Relaxed crystal structures

CuPdF4 (P21/c), relaxed in r2SCAN:
{"group": "P2_1/c", "cell": {"a": 5.322, "b": 4.38, "c": 6.98, "beta": 105.19}, "sites": [["Cu", "2a", 0, 0, 0], ["Pd", "2d", 0.5, 0, 0.5], ["F", "4e", 0.148, 0.1803, 0.3766], ["F", "4e", 0.3342, 0.661, 0.6075]]}

CuPdF4 (C2/m), relaxed in r2SCAN:
{"group": "C2/m", "cell": {"a": 6.9, "b": 6.666, "c": 3.343, "beta": 95.22}, "sites": [["Cu", "2a", 0, 0, 0], ["Pd", "2d", 0, 0.5, 0.5], ["F", "4g", 0, 0.2888, 0], ["F", "4i", 0.1886, 0, 0.4483]]}

SrCu4F12 (Im-3), relaxed in r2SCAN:
{"group": "Im-3", "cell": {"a": 7.628}, "sites": [["Sr", "2a", 0, 0, 0], ["Cu", "8c", 0.25, 0.25, 0.25], ["F", "24g", 0, 0.2126, 0.2669]]}

SrCu4F12 (Immm), relaxed in r2SCAN+U:
{"group": "Immm", "cell": {"a": 7.512, "b": 7.519, "c": 7.852}, "sites": [["Sr", "2a", 0, 0, 0], ["Cu", "8k", 0.25, 0.25, 0.25], ["F", "8l", 0, 0.2748, 0.2101], ["F", "8m", 0.2061, 0, 0.2656], ["F", "8n", 0.2664, 0.213, 0]]}

SrCu4F12 (C2/m), relaxed in r2SCAN+U:
{"group": "I2/m", "cell": {"a": 7.513, "b": 7.474, "c": 7.954, "beta": 91.11}, "sites": [["Sr", "2a", 0, 0, 0], ["Cu", "4e", 0.25, 0.25, 0.25], ["Cu", "4f", 0.25, 0.25, 0.75], ["F", "8j", 0.0016, 0.2764, 0.2066], ["F", "4i", 0.2034, 0, 0.2751], ["F", "4i", 0.7948, 0, 0.258], ["F", "8j", 0.2685, 0.2086, 0.0172]]}

Cu4FeS4 (I-42m), relaxed in r2SCAN:
{"group": "I-42m", "cell": {"a": 5.328, "c": 10.555}, "sites": [["Cu", "4c", 0, 0.5, 0], ["Cu", "4e", 0, 0, 0.2537], ["Fe", "2a", 0, 0, 0], ["S", "8i", 0.2469, 0.2469, 0.1253]]}
